Relaxed structures: Zn(0001) on Mo2C(101) (ζ-Fe2N structure)

The metal film is strained to fit the substrate, and the learned potential PET-MAD placed it. DFT then relaxed the substrate's upper half and the film's two nearest planes, with the rest of the film rigid.

The substrate's slab alone (24 C and 48 Mo atoms), relaxed in r2SCAN+rVV10:
72
Lattice="-7.0197 0 0 0 -12.0799 0 0 0 29.3666" pbc="T T F"
C -4.729 -9.807 5.515
Mo -6.095 -8.302 5.5
C -4.725 -6.781 5.513
C -4.729 -3.767 5.515
Mo -6.095 -2.262 5.5
C -4.725 -0.741 5.513
C -1.283 -11.378 5.687
Mo -6.236 -11.321 5.655
Mo -6.236 -5.281 5.655
C -1.283 -5.338 5.687
Mo -3.352 -11.323 6.053
Mo -3.352 -5.283 6.053
Mo -3.399 -8.304 6.266
Mo -3.399 -2.264 6.266
Mo -1.224 -9.769 7.119
Mo -1.224 -3.729 7.119
Mo -1.192 -6.74 7.238
Mo -1.192 -0.7 7.238
C -6.771 -8.296 7.381
C -6.771 -2.256 7.381
Mo -5.309 -9.838 7.677
Mo -5.303 -6.77 7.677
Mo -5.309 -3.798 7.677
Mo -5.303 -0.73 7.677
Mo -3.076 -11.364 8.804
Mo -3.107 -8.267 8.815
Mo -3.076 -5.324 8.804
Mo -3.107 -2.227 8.815
C -5.149 -11.341 9.147
C -1.639 -9.799 9.147
C -5.149 -5.301 9.147
C -1.639 -3.759 9.147
Mo -0.207 -11.344 9.407
Mo -0.174 -8.324 9.443
Mo -0.207 -5.304 9.407
Mo -0.174 -2.284 9.443
Mo -5.028 -9.783 10.594
Mo -4.974 -6.751 10.619
Mo -5.028 -3.743 10.594
Mo -4.974 -0.711 10.619
C -3.574 -8.304 10.936
C -0.042 -6.798 10.872
C -3.574 -2.264 10.936
C -0.042 -0.758 10.872
Mo -2.115 -6.786 11.14
Mo -2.115 -0.746 11.14
Mo -2.144 -9.827 11.163
Mo -2.144 -3.787 11.163
Mo -6.925 -11.388 12.394
Mo -6.96 -8.282 12.398
Mo -6.925 -5.348 12.394
Mo -6.96 -2.242 12.398
C -1.979 -11.365 12.645
C -5.508 -9.816 12.638
C -1.979 -5.325 12.645
C -5.508 -3.776 12.638
Mo -4.039 -11.343 12.88
Mo -4.039 -5.303 12.88
Mo -4.011 -8.367 12.981
Mo -4.011 -2.328 12.981
Mo -1.744 -9.634 13.834
Mo -1.744 -3.594 13.834
Mo -1.925 -6.881 14.031
Mo -1.925 -0.841 14.031
C -3.908 -6.756 14.413
Mo -5.931 -6.748 14.387
Mo -5.931 -0.708 14.387
C -3.908 -0.716 14.413
Mo -6.163 -9.817 14.516
Mo -6.163 -3.777 14.516
C -0.405 -8.203 14.704
C -0.405 -2.163 14.704

The strained film alone (56 Zn atoms), relaxed in r2SCAN+rVV10:
56
Lattice="-7.0197 0 0 0 -12.0799 0 0 0 29.3666" pbc="T T F"
Zn -6.211 -11.557 17.026
Zn -3.704 -10.694 17.026
Zn -1.197 -9.831 17.026
Zn -5.71 -8.968 17.026
Zn -3.202 -8.105 17.026
Zn -0.695 -7.243 17.026
Zn -5.208 -6.38 17.026
Zn -2.701 -5.517 17.026
Zn -0.194 -4.654 17.026
Zn -4.707 -3.791 17.026
Zn -2.2 -2.928 17.026
Zn -6.712 -2.065 17.026
Zn -4.205 -1.203 17.026
Zn -1.698 -0.34 17.026
Zn -4.708 -11.842 19.365
Zn -2.201 -10.979 19.365
Zn -6.714 -10.116 19.365
Zn -4.207 -9.253 19.365
Zn -1.699 -8.39 19.365
Zn -6.212 -7.527 19.365
Zn -3.705 -6.665 19.365
Zn -1.198 -5.802 19.365
Zn -5.711 -4.939 19.365
Zn -3.204 -4.076 19.365
Zn -0.697 -3.213 19.365
Zn -5.209 -2.35 19.365
Zn -2.702 -1.488 19.365
Zn -0.195 -0.625 19.365
Zn -6.212 -11.557 21.626
Zn -3.705 -10.694 21.626
Zn -1.198 -9.831 21.626
Zn -5.71 -8.968 21.626
Zn -3.203 -8.106 21.626
Zn -0.696 -7.243 21.626
Zn -5.209 -6.38 21.626
Zn -2.702 -5.517 21.626
Zn -0.195 -4.654 21.626
Zn -4.708 -3.791 21.626
Zn -2.201 -2.929 21.626
Zn -6.713 -2.066 21.626
Zn -4.206 -1.203 21.626
Zn -1.699 -0.34 21.626
Zn -4.708 -11.845 23.997
Zn -2.201 -10.982 23.997
Zn -6.713 -10.119 23.997
Zn -4.206 -9.256 23.997
Zn -1.699 -8.393 23.997
Zn -6.212 -7.53 23.997
Zn -3.705 -6.667 23.997
Zn -1.198 -5.805 23.997
Zn -5.71 -4.942 23.997
Zn -3.203 -4.079 23.997
Zn -0.696 -3.216 23.997
Zn -5.209 -2.353 23.997
Zn -2.702 -1.49 23.997
Zn -0.195 -0.628 23.997
